Relaxed point defects in Ga4As3P (P-43m)

Each is one defect in a periodic cell, named by the atoms that it adds and removes. Nearby atoms may have rearranged, and its site needn't be the most stable one. Unless it was free, the lattice is the bulk crystal's, which may come from another functional.

Zn in place of one Ga atom (As18Ga23P6Zn, charge +1), loosely relaxed in r2SCAN:
48
Lattice="-5.6111 -5.6111 5.6111 -5.6111 5.6111 5.6111 -5.6111 0 -11.2221" pbc="T T T"
Ga -7.055 -1.313 -9.742
Ga -7.008 1.287 -7.057
As -8.314 -2.754 -5.698
P -5.562 0.014 -5.638
As -8.349 2.776 -5.615
P -11.422 -5.175 -5.173
Zn -9.367 -4.31 -4.308
Ga -6.925 -1.374 -4.293
Ga -9.857 1.375 -4.278
Ga -4.209 1.366 -4.222
As -11.337 -3.237 -3.244
As -8.39 0 -2.882
As -11.168 2.843 -2.853
As -13.959 0.025 -2.815
As -2.803 0 -2.763
As -5.589 2.773 -2.819
Ga -15.275 -1.478 -1.489
Ga -4.244 -1.381 -1.362
Ga -12.515 1.426 -1.427
Ga -6.995 1.38 -1.376
Ga -9.801 4.23 -1.383
Ga -9.671 -1.28 -1.298
As -8.388 -2.848 -0.007
P -11.215 -0.013 -0.033
P -5.64 -0.005 0.007
As -8.403 2.806 0.012
Ga -12.541 -1.412 1.383
Ga -6.987 -1.379 1.401
Ga -9.814 1.377 1.38
Ga -4.284 1.39 1.392
Ga -6.999 4.267 1.391
As -5.644 -2.842 2.835
As -8.424 -0.002 2.82
As -11.212 2.809 2.795
As -13.908 -0.077 2.853
As -2.951 -0.026 2.859
As -5.666 2.836 2.856
Ga -9.917 -1.337 4.211
Ga -12.549 1.361 4.226
Ga -7.08 -4.156 4.304
Ga -4.303 -1.416 4.269
Ga -7.025 1.38 4.282
As -8.565 -2.753 5.587
P -11.214 0.022 5.641
P -5.647 -0.016 5.624
As -8.415 2.845 5.652
Ga -7.039 -1.444 6.919
Ga -9.84 1.387 7.011

Zn in place of one Ga atom (As18Ga23P6Zn, atomic moments summing to 0.6 μB), loosely relaxed in r2SCAN:
48
Lattice="-5.6111 -5.6111 5.6111 -5.6111 5.6111 5.6111 -5.6111 0 -11.2221" pbc="T T T"
Ga -6.987 1.35 -7.039
As -8.391 -2.903 -5.655
P -5.63 -0.042 -5.65
As -8.321 2.71 -5.549
Zn -11.44 -4.814 -4.82
Ga -4.227 1.318 -4.251
Ga -6.999 -1.408 -4.226
Ga -9.863 1.34 -4.249
As -11.262 -2.935 -2.961
As -11.195 2.862 -2.902
As -8.436 -0.03 -2.815
As -2.818 0.003 -2.769
As -5.551 2.745 -2.792
Ga -9.905 -1.472 -1.483
Ga -12.497 1.416 -1.464
Ga -7.002 -4.171 -1.418
Ga -4.265 -1.347 -1.355
Ga -7.003 1.371 -1.379
Ga -9.848 4.253 -1.444
Ga -15.068 -1.32 -1.321
P -11.195 -0.027 -0.063
As -8.468 -2.817 -0.033
P -5.657 0.02 0.042
As -8.396 2.849 -0.019
P -14.8 0.611 0.639
Ga -9.835 1.376 1.326
Ga -12.47 -1.455 1.372
Ga -7.05 -1.375 1.379
Ga -1.465 -1.264 1.385
Ga -6.981 4.254 1.43
Ga -4.3 1.412 1.481
As -13.934 -0.045 2.708
As -5.721 -2.83 2.827
As -8.43 0.041 2.817
As -11.201 2.816 2.786
As -2.93 -0.051 2.917
As -5.575 2.945 2.967
Ga -9.889 -1.336 4.241
Ga -7.081 -4.228 4.347
Ga -4.369 -1.445 4.292
Ga -7.01 1.434 4.273
P -11.286 0.028 5.593
P -5.674 -0.006 5.634
As -8.459 2.854 5.64
As -8.543 -2.754 5.656
Ga -7.032 -1.398 7.008
Ga -9.923 1.433 6.978
As -8.375 0.112 8.332

Zn in place of one Ga atom (As36Ga47P12Zn, charge -1), relaxed in r2SCAN:
96
Lattice="5.6111 11.2221 5.6111 5.6111 5.6111 -11.2221 -5.6111 11.2221 -5.6111" pbc="T T T"
As 0.006 14.044 -14.023
Ga 1.411 15.479 -12.611
As 2.825 8.422 -11.215
P 0.008 11.227 -11.219
As -2.799 14.031 -11.218
As 2.813 14.027 -11.219
P 0.005 16.84 -11.229
As 2.81 19.641 -11.225
Ga 1.379 18.219 -9.852
Ga 4.251 9.844 -9.807
Ga 1.385 12.612 -9.844
Ga -1.367 15.47 -9.848
Ga 4.241 15.46 -9.848
Ga 4.233 21.071 -9.85
As 2.823 5.618 -8.41
As 0.004 8.42 -8.411
As 5.635 8.414 -8.419
As -2.799 11.229 -8.399
As 2.801 11.232 -8.41
As 0.008 14.032 -8.422
As 5.615 14.029 -8.412
As 2.814 16.839 -8.419
As 5.619 19.645 -8.415
As 2.81 22.45 -8.414
Ga 4.252 7.031 -6.996
Ga 6.967 9.842 -6.993
Ga 1.376 9.859 -6.98
Ga -1.384 12.642 -6.971
Ga 4.234 12.605 -6.985
Ga 1.381 15.464 -6.996
Ga 6.993 15.46 -6.989
Ga 4.241 18.216 -6.991
Ga 1.382 21.072 -6.988
Ga 7.001 21.069 -6.982
Ga 4.244 23.834 -6.992
P 0.004 5.616 -5.603
As -2.799 8.433 -5.606
As 2.8 8.422 -5.603
P -5.608 11.221 -5.609
P -0.006 11.229 -5.606
P 5.61 11.228 -5.599
As -2.807 14.026 -5.587
As 2.808 14.034 -5.608
As 8.414 14.022 -5.606
P 0.012 16.839 -5.612
P 5.62 16.839 -5.604
As 2.817 19.643 -5.608
Zn -4.254 12.598 -4.255
Ga -1.381 15.454 -4.256
Ga 9.853 15.47 -4.257
Ga 1.379 7.001 -4.227
Ga -1.388 9.87 -4.2
Ga 4.226 9.853 -4.23
Ga 1.371 12.608 -4.234
Ga 6.984 12.606 -4.232
Ga 4.235 15.462 -4.23
Ga 1.381 18.218 -4.239
Ga 7.004 18.222 -4.228
Ga 4.234 21.082 -4.225
As 0.008 2.81 -2.786
As -2.8 5.617 -2.8
As 2.813 5.621 -2.811
As 0.003 8.417 -2.799
As 5.614 8.423 -2.804
As 2.803 11.229 -2.797
As -2.819 11.251 -2.818
As -0.002 14.031 -2.802
As 5.615 14.032 -2.795
As -2.804 16.826 -2.804
As 2.808 16.838 -2.801
As 0.005 19.632 -2.808
Ga 1.417 4.234 -1.361
Ga -1.366 6.99 -1.367
Ga 4.238 6.994 -1.378
Ga 1.375 9.849 -1.372
Ga -1.389 12.583 -1.391
Ga 4.232 12.605 -1.371
Ga 1.373 15.46 -1.378
Ga 6.998 15.471 -1.378
Ga -1.381 18.211 -1.382
Ga 4.231 18.222 -1.369
Ga 1.355 21.08 -1.371
P 0.008 5.604 0.007
As 2.81 8.418 0.004
P 0.004 11.231 0.004
P 5.619 11.227 0.008
As 2.808 14.034 0.007
P 0.008 16.843 0.008
Ga 1.38 6.988 1.378
Ga 4.234 9.848 1.381
Ga 1.379 12.601 1.377
Ga 6.995 12.611 1.392
Ga 4.242 15.458 1.389
Ga 1.384 18.232 1.382
As 2.805 11.227 2.805
Ga 4.247 12.581 4.245

C in place of one As atom (As17CGa24P6, charge +1), loosely relaxed in r2SCAN:
48
Lattice="-5.6111 -5.6111 5.6111 -5.6111 5.6111 5.6111 -5.6111 0 -11.2221" pbc="T T T"
As -8.282 0.061 -8.438
Ga -6.72 1.596 -7.215
P -5.633 0.055 -5.654
As -8.306 2.82 -5.709
P -11.187 -5.541 -5.61
P -11.199 -0.097 -5.558
As -8.019 -3.253 -5.362
Ga -9.745 1.361 -4.361
Ga -6.899 -1.357 -4.221
Ga -4.29 1.383 -4.223
Ga -12.348 -1.679 -4.066
Ga -10.029 -4.177 -4.008
C -11.194 -2.893 -2.897
As -11.098 2.852 -2.933
As -8.466 -0.06 -2.846
As -2.815 0.023 -2.808
As -5.669 2.838 -2.8
As -5.597 -2.693 -2.641
Ga -9.781 -1.897 -1.923
Ga -12.579 1.377 -1.796
Ga -7.032 1.351 -1.367
Ga -15.426 -1.341 -1.344
Ga -4.182 -1.307 -1.285
Ga -9.871 4.193 -1.264
As -8.508 -2.795 -0.028
P -5.614 0.041 0.036
As -8.444 2.755 0.054
P -11.845 0.608 0.313
Ga -7.043 -1.335 1.332
Ga -4.23 1.406 1.408
Ga -7.007 4.205 1.411
Ga -12.766 -1.304 1.46
Ga -9.928 1.496 1.51
As -5.614 -2.839 2.734
As -8.486 -0.018 2.811
As -5.607 2.803 2.865
As -14.154 -0.002 2.951
Ga -4.342 -1.195 3.992
Ga -6.99 -4.226 4.224
Ga -6.997 1.322 4.243
Ga -9.846 -1.415 4.287
Ga -12.619 1.371 4.269
P -11.249 -0.029 5.621
As -8.384 2.796 5.624
As -8.353 -2.821 5.655
Ga -9.815 1.322 6.932
Ga -6.937 4.255 6.924
As -8.382 -0.15 8.279

C in place of one As atom (As35CGa48P12, charge -1), relaxed in r2SCAN:
96
Lattice="5.6111 11.2221 5.6111 5.6111 5.6111 -11.2221 -5.6111 11.2221 -5.6111" pbc="T T T"
Ga 1.158 18.455 -15.216
As 2.812 11.226 -14.016
As 0.002 14.045 -14.023
As 2.747 16.902 -14.036
Ga 4.254 12.57 -12.556
Ga 1.388 15.486 -12.594
Ga 4.211 18.216 -12.592
Ga 4.184 23.795 -12.601
P -0.006 16.908 -11.288
As 2.75 19.661 -11.278
As 2.865 8.436 -11.152
P 0.003 11.228 -11.212
P 5.609 11.163 -11.15
As -2.798 14.035 -11.222
As 2.808 14.028 -11.217
P 5.61 16.844 -11.219
P 5.601 22.45 -11.217
P 5.616 5.688 -11.142
Ga -1.36 15.504 -9.888
Ga 1.38 18.221 -9.868
Ga 4.2 21.066 -9.87
Ga 1.41 12.578 -9.825
Ga 4.238 15.458 -9.841
Ga 6.988 18.224 -9.84
Ga 6.98 23.829 -9.834
Ga 4.456 9.62 -9.606
As 2.87 5.686 -8.404
As 0.01 8.426 -8.409
C 5.613 8.423 -8.412
As -2.819 11.229 -8.402
As 2.868 11.167 -8.426
As 8.352 11.167 -8.399
As -0.011 14.033 -8.414
As 5.609 14.018 -8.416
As 2.802 16.84 -8.421
As 8.416 16.847 -8.403
As 5.612 19.653 -8.408
As 2.801 22.451 -8.423
Ga 4.452 7.233 -7.223
Ga 6.771 9.621 -7.223
Ga 1.395 9.868 -6.98
Ga -1.424 12.625 -6.95
Ga 4.222 12.59 -6.983
Ga 1.37 15.47 -6.99
Ga 6.978 15.458 -6.994
Ga 4.228 18.219 -6.991
Ga 9.84 18.222 -6.959
Ga 1.371 21.072 -6.999
Ga 4.239 23.831 -6.995
Ga 7.024 21.067 -6.948
As 2.867 8.413 -5.678
P 5.617 11.162 -5.682
P 0.008 5.619 -5.619
As -2.812 8.425 -5.6
P -0.011 11.23 -5.606
As 2.799 14.033 -5.61
As 8.409 14.033 -5.607
P -0.003 16.847 -5.599
P 5.61 16.843 -5.61
As 2.802 19.649 -5.603
As -2.874 14.026 -5.542
Ga 1.412 7.016 -4.275
Ga 4.221 9.864 -4.262
Ga 6.973 12.566 -4.284
Ga -1.416 9.884 -4.216
Ga 1.364 12.614 -4.23
Ga -1.406 15.476 -4.238
Ga 4.232 15.464 -4.236
Ga 9.832 15.483 -4.235
Ga 1.367 18.237 -4.216
Ga 7.005 18.215 -4.238
Ga 4.231 21.077 -4.221
As 0.003 2.817 -2.786
As 2.811 5.623 -2.811
As 0.001 8.418 -2.807
As 5.604 8.427 -2.821
As 2.809 11.235 -2.806
As -0.013 14.04 -2.803
As 5.638 14.037 -2.822
As 2.802 16.84 -2.8
As -0.021 19.652 -2.767
Ga 1.391 4.256 -1.357
Ga 4.237 7.005 -1.383
Ga 1.376 9.856 -1.378
Ga 4.245 12.62 -1.383
Ga 1.368 15.464 -1.375
Ga 7.035 15.498 -1.395
Ga 4.232 18.228 -1.378
Ga 1.354 21.116 -1.321
As 2.806 8.423 0.003
P 5.614 11.229 0.003
As 2.812 14.038 0.001
Ga 1.385 6.978 1.374
Ga 4.228 9.857 1.385
Ga 6.984 12.621 1.385
Ga 4.244 15.467 1.383

Be in place of one Ga atom (As18BeGa23P6, charge -1), relaxed in r2SCAN:
48
Lattice="-5.6111 -5.6111 5.6111 -5.6111 5.6111 5.6111 -5.6111 0 -11.2221" pbc="T T T"
Ga -6.946 -1.337 -9.858
As -8.405 -0.01 -8.396
Ga -9.809 -1.414 -6.951
Ga -6.948 1.411 -7.018
P -11.216 -0.007 -5.612
P -5.621 -0.011 -5.613
As -8.407 2.808 -5.619
P -11.137 -5.527 -5.527
As -8.51 -2.901 -5.514
Ga -7.025 -1.412 -4.265
Be -9.852 -4.248 -4.245
Ga -12.554 -1.408 -4.201
Ga -9.842 1.382 -4.232
Ga -4.241 1.376 -4.234
As -11.12 -2.901 -2.901
As -5.619 -2.809 -2.812
As -14.013 -0.009 -2.807
As -8.414 -0.008 -2.807
As -2.795 0.006 -2.792
As -11.23 2.808 -2.796
Ga -9.874 -1.408 -1.416
Ga -4.233 -1.383 -1.381
Ga -6.99 1.378 -1.38
Ga -9.823 4.272 -1.417
Ga -15.465 -1.333 -1.336
Ga -12.636 1.409 -1.347
As -8.423 -2.807 -0.01
P -11.232 -0.011 -0.017
P -5.608 0.003 0.005
As -8.419 2.819 -0.013
Ga -6.986 -1.389 1.377
Ga -12.641 -1.338 1.398
Ga -9.853 1.376 1.358
Ga -4.219 1.377 1.397
Ga -6.985 4.235 1.378
As -14.122 0.094 2.711
As -11.235 -2.793 2.801
As -5.603 -2.809 2.813
As -8.415 0.002 2.8
As -5.6 2.822 2.821
Ga -9.842 -1.384 4.237
Ga -12.641 1.354 4.192
Ga -6.98 1.378 4.236
Ga -6.948 -4.253 4.274
As -8.404 -2.805 5.619
P -11.229 0.007 5.596
As -8.398 2.82 5.614
Ga -9.833 1.377 6.987

Be in place of one Ga atom (As18BeGa23P6, charge +1), loosely relaxed in r2SCAN:
48
Lattice="-5.6111 -5.6111 5.6111 -5.6111 5.6111 5.6111 -5.6111 0 -11.2221" pbc="T T T"
Ga -7.015 -1.299 -9.744
Ga -6.971 1.274 -7.06
Ga -9.88 -1.46 -6.918
As -8.419 -2.88 -5.568
P -5.579 -0.018 -5.623
As -8.335 2.759 -5.616
P -11.35 -5.126 -5.116
Be -9.507 -4.279 -4.275
Ga -6.964 -1.419 -4.291
Ga -9.871 1.375 -4.265
Ga -4.237 1.364 -4.208
As -11.279 -3.28 -3.283
As -8.387 0.007 -2.878
As -5.598 -2.796 -2.807
As -13.942 0.021 -2.842
As -2.79 0.012 -2.754
As -11.189 2.833 -2.821
Ga -15.204 -1.567 -1.582
Ga -4.231 -1.379 -1.365
Ga -12.561 1.429 -1.384
Ga -6.986 1.389 -1.373
Ga -9.791 4.269 -1.421
Ga -9.635 -1.214 -1.229
As -8.398 -2.857 0.003
P -11.225 0.006 -0.013
P -5.634 -0.012 0.002
As -8.402 2.834 -0.011
Ga -12.592 -1.365 1.393
Ga -6.982 -1.386 1.404
Ga -9.812 1.404 1.377
Ga -4.266 1.358 1.393
Ga -6.997 4.282 1.378
As -14.025 0.047 2.737
As -11.227 -2.805 2.79
As -5.627 -2.843 2.832
As -8.421 0.005 2.81
As -5.667 2.817 2.821
As -2.926 -0.052 2.879
Ga -9.91 -1.336 4.21
Ga -12.589 1.359 4.183
Ga -7.035 -4.162 4.322
Ga -7.013 1.373 4.275
As -8.55 -2.763 5.589
P -11.228 0.035 5.61
P -5.629 -0.022 5.614
As -8.389 2.857 5.644
Ga -7 -1.458 6.909
Ga -9.835 1.393 6.986

Fe in place of one Ga atom (As18FeGa23P6, charge -1, atomic moments summing to 3.5 μB), loosely relaxed in r2SCAN:
48
Lattice="-5.6111 -5.6111 5.6111 -5.6111 5.6111 5.6111 -5.6111 0 -11.2221" pbc="T T T"
As -8.4 0.005 -8.424
Ga -9.815 -1.367 -6.977
Ga -6.963 1.41 -7.011
As -8.452 -2.807 -5.571
P -5.603 0.009 -5.62
As -8.408 2.804 -5.611
P -11.212 5.602 -5.605
Fe -9.872 -4.274 -4.269
Ga -6.995 -1.371 -4.26
Ga -12.582 -1.373 -4.201
Ga -9.841 1.383 -4.23
Ga -4.227 1.377 -4.242
As -11.171 -2.812 -2.842
As -5.616 -2.801 -2.809
As -14.032 0.005 -2.794
As -8.41 0.003 -2.801
As -2.801 -0.002 -2.807
As -11.224 2.806 -2.799
As -5.604 2.8 -2.806
Ga -9.866 -1.372 -1.381
Ga -4.232 -1.386 -1.381
Ga -12.621 1.409 -1.353
Ga -6.984 1.378 -1.375
Ga -9.822 4.248 -1.391
As -8.412 -2.8 -0.005
P -11.229 0.008 0.008
P -5.604 -0.003 -0.001
As -8.418 2.8 0.003
Ga -12.611 -1.365 1.401
Ga -6.983 -1.383 1.378
Ga -9.848 1.377 1.38
Ga -4.217 1.375 1.372
Ga -6.986 4.226 1.377
As -5.607 -2.799 2.817
As -14.052 0.026 2.779
As -8.417 -0.006 2.806
As -5.606 2.792 2.796
Ga -6.972 -4.248 4.246
Ga -9.842 -1.385 4.24
Ga -12.611 1.363 4.22
Ga -6.987 1.375 4.233
Ga -4.247 4.23 4.241
As -8.402 -2.799 5.614
P -11.224 -0.002 5.612
P -5.612 0.006 5.611
As -8.424 2.792 5.611
Ga -9.849 1.373 7
Ga -6.98 4.229 6.97

Fe in place of one Ga atom (As18FeGa23P6, charge +1, atomic moments summing to 3.6 μB), loosely relaxed in r2SCAN:
48
Lattice="-5.6111 -5.6111 5.6111 -5.6111 5.6111 5.6111 -5.6111 0 -11.2221" pbc="T T T"
As -8.425 -0.021 -8.382
Ga -7.015 1.375 -6.96
As -8.398 -2.889 -5.566
P -11.22 -0.01 -5.593
P -5.637 0.005 -5.595
As -8.43 2.822 -5.608
Fe -9.877 -4.263 -4.273
Ga -6.983 -1.392 -4.2
Ga -9.836 1.373 -4.23
Ga -4.244 1.391 -4.227
As -11.176 -2.88 -2.807
As -14.004 -0.022 -2.812
As -8.412 -0.002 -2.804
As -2.819 -0.003 -2.817
As -11.219 2.822 -2.823
Ga -9.807 -1.399 -1.374
Ga -4.225 -1.367 -1.371
Ga -12.563 1.358 -1.404
Ga -6.984 1.388 -1.384
Ga -9.892 4.277 -1.39
As -8.403 -2.809 0.021
P -11.188 -0.001 -0.027
P -5.613 0.007 -0.004
As -8.412 2.845 -0.036
Ga -12.59 -1.346 1.334
Ga -6.978 -1.364 1.386
Ga -1.394 -1.366 1.382
Ga -9.824 1.391 1.36
Ga -4.245 1.365 1.397
Ga -6.987 4.244 1.372
As -11.239 -2.774 2.802
As -5.615 -2.828 2.802
As -8.411 0.009 2.805
As -14.028 0.09 2.777
As -11.19 2.807 2.809
As -5.622 2.811 2.805
Ga -7.016 -4.234 4.215
Ga -9.842 -1.369 4.237
Ga -6.986 1.378 4.239
Ga -4.276 -1.414 4.258
Ga -12.56 1.417 4.262
P -5.61 -5.593 5.605
As -8.431 -2.823 5.609
P -11.215 0.006 5.615
As -8.411 2.81 5.611
Ga -6.976 -1.42 6.973
Ga -9.82 1.376 6.991
Ga -9.847 -1.369 9.836

Fe in place of one Ga atom (As18FeGa23P6, charge +3, atomic moments summing to 2.3 μB), relaxed in r2SCAN:
48
Lattice="-5.6111 -5.6111 5.6111 -5.6111 5.6111 5.6111 -5.6111 0 -11.2221" pbc="T T T"
Ga -7.012 -1.397 -9.816
As -8.419 -0.029 -8.394
Ga -7.001 1.323 -6.969
P -11.222 -5.588 -5.6
P -11.224 0.013 -5.607
P -5.611 -0.001 -5.599
As -8.411 2.809 -5.628
As -8.443 -2.865 -5.538
Fe -9.87 -4.283 -4.281
Ga -6.972 -1.37 -4.18
Ga -9.841 1.383 -4.23
Ga -4.247 1.393 -4.215
As -11.144 -2.883 -2.866
As -14.009 -0.025 -2.813
As -8.409 0.011 -2.807
As -2.815 -0.003 -2.802
As -11.228 2.812 -2.79
Ga -15.435 -1.379 -1.391
Ga -9.773 -1.373 -1.366
Ga -4.236 -1.357 -1.366
Ga -12.585 1.326 -1.389
Ga -6.97 1.395 -1.368
Ga -9.887 4.246 -1.366
As -8.412 -2.826 0.014
P -11.203 -0.009 -0.017
P -5.615 0.006 0.004
As -8.4 2.837 -0.02
Ga -12.581 -1.374 1.325
Ga -6.982 -1.359 1.38
Ga -9.825 1.386 1.353
Ga -4.244 1.377 1.401
Ga -6.987 4.263 1.379
As -11.234 -2.773 2.812
As -5.612 -2.829 2.794
As -8.409 0.011 2.799
As -14.059 0.089 2.761
As -11.194 2.793 2.804
As -5.629 2.819 2.806
Ga -7.021 -4.202 4.215
Ga -9.834 -1.355 4.229
Ga -4.306 -1.386 4.244
Ga -6.997 1.396 4.227
Ga -12.549 1.415 4.272
As -8.433 -2.82 5.614
P -11.212 -0.007 5.612
As -8.418 2.812 5.605
Ga -6.977 -1.387 6.932
Ga -9.829 1.376 6.98

Fe in place of one Ga atom (As18FeGa23P6, charge -3, atomic moments summing to 2.3 μB), relaxed in r2SCAN:
48
Lattice="-5.6111 -5.6111 5.6111 -5.6111 5.6111 5.6111 -5.6111 0 -11.2221" pbc="T T T"
As -8.393 0.011 -8.432
Ga -9.775 -1.383 -6.974
Ga -6.968 1.439 -7.018
As -8.441 -2.83 -5.563
P -11.21 -0.014 -5.605
P -5.599 0.022 -5.646
As -8.424 2.827 -5.605
P -11.164 -5.534 -5.547
Fe -9.868 -4.212 -4.286
Ga -6.986 -1.37 -4.302
Ga -4.223 1.372 -4.253
Ga -12.55 4.272 -4.28
Ga -12.578 -1.381 -4.168
Ga -9.839 1.394 -4.233
As -11.169 -2.846 -2.857
As -5.638 -2.808 -2.812
As -14.031 0.013 -2.776
As -8.415 -0.023 -2.816
As -2.803 -0.011 -2.811
As -11.211 2.826 -2.81
As -5.609 2.784 -2.808
Ga -9.907 -1.381 -1.396
Ga -4.232 -1.419 -1.386
Ga -6.99 1.354 -1.379
Ga -9.79 4.283 -1.419
Ga -12.61 1.432 -1.348
As -8.413 -2.801 -0.024
P -11.238 0.005 0.013
P -5.602 -0.016 -0.005
As -8.43 2.776 -0.002
Ga -6.986 -1.4 1.382
Ga -12.641 -1.338 1.432
Ga -9.862 1.372 1.385
Ga -4.216 1.375 1.366
Ga -6.994 4.184 1.382
As -14.103 0.09 2.726
As -5.606 -2.807 2.831
As -8.424 -0.007 2.812
As -5.591 2.783 2.806
Ga -9.846 -1.402 4.248
Ga -12.628 1.315 4.205
Ga -6.977 1.367 4.244
Ga -6.958 -4.28 4.272
Ga -4.285 4.274 4.284
As -8.394 -2.803 5.617
P -11.231 -0.02 5.629
As -8.415 2.78 5.624
Ga -9.854 1.368 7.005

Fe in place of one Ga atom (As18FeGa23P6, charge -2, atomic moments summing to 2.7 μB), loosely relaxed in r2SCAN:
48
Lattice="-5.6111 -5.6111 5.6111 -5.6111 5.6111 5.6111 -5.6111 0 -11.2221" pbc="T T T"
As -8.396 0.006 -8.426
Ga -9.787 -1.382 -6.971
Ga -6.965 1.429 -7.012
P -11.168 -5.557 -5.56
As -8.467 -2.847 -5.558
P -11.214 -0.004 -5.61
P -5.607 0.008 -5.626
As -8.418 2.812 -5.61
Fe -9.869 -4.256 -4.26
Ga -7.007 -1.386 -4.289
Ga -12.573 -1.384 -4.181
Ga -9.841 1.388 -4.231
Ga -4.228 1.376 -4.25
As -11.164 -2.849 -2.856
As -5.631 -2.806 -2.807
As -14.029 0.003 -2.788
As -8.415 -0.009 -2.809
As -2.804 -0.001 -2.81
As -11.221 2.813 -2.808
As -5.606 2.798 -2.808
Ga -9.895 -1.384 -1.396
Ga -4.234 -1.394 -1.388
Ga -12.622 1.429 -1.354
Ga -6.992 1.372 -1.383
Ga -9.811 4.259 -1.406
As -8.414 -2.799 -0.015
P -11.236 0.008 0.007
P -5.605 -0.005 -0.003
As -8.421 2.797 0.002
Ga -12.629 -1.354 1.415
Ga -6.984 -1.391 1.377
Ga -9.858 1.377 1.38
Ga -4.212 1.376 1.371
Ga -6.986 4.22 1.38
As -5.607 -2.799 2.821
As -8.417 -0.003 2.806
As -14.08 0.054 2.755
As -5.6 2.795 2.802
Ga -9.839 -1.39 4.243
Ga -12.626 1.33 4.214
Ga -6.98 1.373 4.24
Ga -6.954 -4.274 4.26
Ga -4.27 4.261 4.268
As -8.394 -2.801 5.611
P -11.218 -0.005 5.619
As -8.417 2.797 5.615
Ga -6.951 4.26 6.948
Ga -9.843 1.375 7.007

Fe in place of one Ga atom (As18FeGa23P6, atomic moments summing to 4.3 μB), relaxed in r2SCAN:
48
Lattice="-5.6111 -5.6111 5.6111 -5.6111 5.6111 5.6111 -5.6111 0 -11.2221" pbc="T T T"
As -8.412 -0.003 -8.413
Ga -9.847 -1.377 -6.983
Ga -6.985 1.385 -6.991
As -8.433 -2.819 -5.585
P -5.612 0.003 -5.611
As -8.413 2.808 -5.611
Fe -9.864 -4.259 -4.261
Ga -12.589 -1.379 -4.232
Ga -6.988 -1.374 -4.231
Ga -9.841 1.379 -4.231
Ga -4.234 1.381 -4.234
As -11.186 -2.823 -2.827
As -14.024 -0.003 -2.805
As -8.41 0.007 -2.802
As -2.807 -0.003 -2.809
As -11.223 2.809 -2.803
Ga -9.834 -1.375 -1.376
Ga -4.232 -1.377 -1.377
Ga -12.601 1.382 -1.374
Ga -6.981 1.383 -1.374
Ga -9.844 4.242 -1.38
As -8.411 -2.806 0.004
P -11.217 0 -0.003
P -5.607 0 0
As -8.413 2.81 -0.003
Ga -12.599 -1.369 1.378
Ga -6.983 -1.376 1.379
Ga -9.84 1.379 1.375
Ga -4.228 1.376 1.379
Ga -6.986 4.234 1.377
As -11.221 -2.8 2.807
As -5.609 -2.808 2.806
As -14.041 0.026 2.792
As -8.415 -0.001 2.804
As -11.216 2.806 2.804
As -5.611 2.803 2.802
Ga -6.989 -4.236 4.232
Ga -9.841 -1.376 4.237
Ga -12.593 1.381 4.236
Ga -6.989 1.379 4.231
Ga -4.233 4.231 4.232
As -8.414 -2.806 5.612
P -11.221 -0.002 5.613
P -5.611 0.007 5.611
As -8.418 2.803 5.608
P -5.608 5.608 5.61
Ga -9.841 1.377 6.99
Ga -6.99 4.23 6.986

Fe in place of one Ga atom (As18FeGa23P6, charge +2, atomic moments summing to 3 μB), relaxed in r2SCAN:
48
Lattice="-5.6111 -5.6111 5.6111 -5.6111 5.6111 5.6111 -5.6111 0 -11.2221" pbc="T T T"
As -8.427 -0.026 -8.377
Ga -7.017 1.359 -6.965
As -8.387 -2.887 -5.551
P -11.223 -0.005 -5.598
P -5.617 0.009 -5.609
As -8.43 2.816 -5.614
Fe -9.872 -4.264 -4.278
Ga -6.96 -1.376 -4.207
Ga -9.84 1.376 -4.231
Ga -4.242 1.39 -4.227
As -11.2 -2.88 -2.83
As -14.009 -0.014 -2.804
As -8.407 -0.005 -2.817
As -2.819 -0.002 -2.804
As -11.213 2.815 -2.808
Ga -15.443 -1.353 -1.372
Ga -9.787 -1.387 -1.386
Ga -4.237 -1.369 -1.369
Ga -12.559 1.349 -1.399
Ga -6.979 1.389 -1.382
Ga -9.882 4.273 -1.391
As -8.408 -2.827 0.002
P -11.192 -0.008 -0.024
P -5.618 0.007 0.004
P -0.037 0.021 0.022
As -8.404 2.84 -0.029
Ga -12.572 -1.37 1.327
Ga -6.984 -1.366 1.379
Ga -1.414 -1.395 1.407
Ga -9.822 1.385 1.356
Ga -4.241 1.37 1.404
Ga -6.988 4.263 1.377
As -11.233 -2.78 2.8
As -5.612 -2.826 2.81
As -8.408 0.012 2.799
As -14.025 0.075 2.756
As -11.192 2.803 2.798
As -5.625 2.82 2.813
Ga -7.031 -4.206 4.22
Ga -9.834 -1.371 4.227
Ga -6.991 1.385 4.24
Ga -4.278 -1.407 4.269
Ga -12.545 1.413 4.254
As -8.437 -2.808 5.621
P -11.207 -0.006 5.607
As -8.423 2.807 5.614
Ga -6.986 -1.396 6.961
Ga -9.837 1.378 6.988

Cu in place of one Ga atom (As18CuGa23P6, charge -2), relaxed in r2SCAN:
48
Lattice="-5.6111 -5.6111 5.6111 -5.6111 5.6111 5.6111 -5.6111 0 -11.2221" pbc="T T T"
As -8.39 0.008 -8.423
Ga -9.776 -1.389 -6.964
Ga -6.951 1.444 -7.023
P -11.179 -5.573 -5.576
P -11.212 -0.007 -5.61
P -5.611 0.012 -5.626
As -8.414 2.814 -5.609
As -8.479 -2.856 -5.542
Cu -9.89 -4.278 -4.279
Ga -7.014 -1.389 -4.292
Ga -12.563 -1.389 -4.173
Ga -9.841 1.391 -4.231
Ga -4.233 1.376 -4.249
As -11.143 -2.853 -2.868
As -5.633 -2.807 -2.809
As -14.025 0.005 -2.786
As -8.416 -0.007 -2.807
As -2.806 0.001 -2.81
As -11.22 2.816 -2.806
As -5.608 2.803 -2.807
Ga -9.898 -1.386 -1.399
Ga -4.234 -1.395 -1.389
Ga -6.992 1.373 -1.381
Ga -9.807 4.269 -1.411
Ga -12.628 1.441 -1.343
As -8.416 -2.799 -0.014
P -11.237 0.009 0.007
P -5.604 -0.005 -0.001
As -8.424 2.799 0
Ga -6.984 -1.392 1.379
Ga -12.637 -1.343 1.422
Ga -9.858 1.376 1.381
Ga -4.21 1.373 1.374
Ga -6.988 4.218 1.381
As -14.089 0.065 2.75
As -5.601 -2.8 2.822
As -8.416 -0.004 2.808
As -5.597 2.795 2.803
Ga -9.836 -1.392 4.246
Ga -12.633 1.327 4.208
Ga -6.978 1.372 4.241
Ga -6.952 -4.275 4.26
Ga -4.266 4.261 4.267
As -8.389 -2.804 5.617
P -11.22 -0.006 5.617
As -8.417 2.798 5.617
Ga -6.95 4.262 6.948
Ga -9.842 1.37 7.005
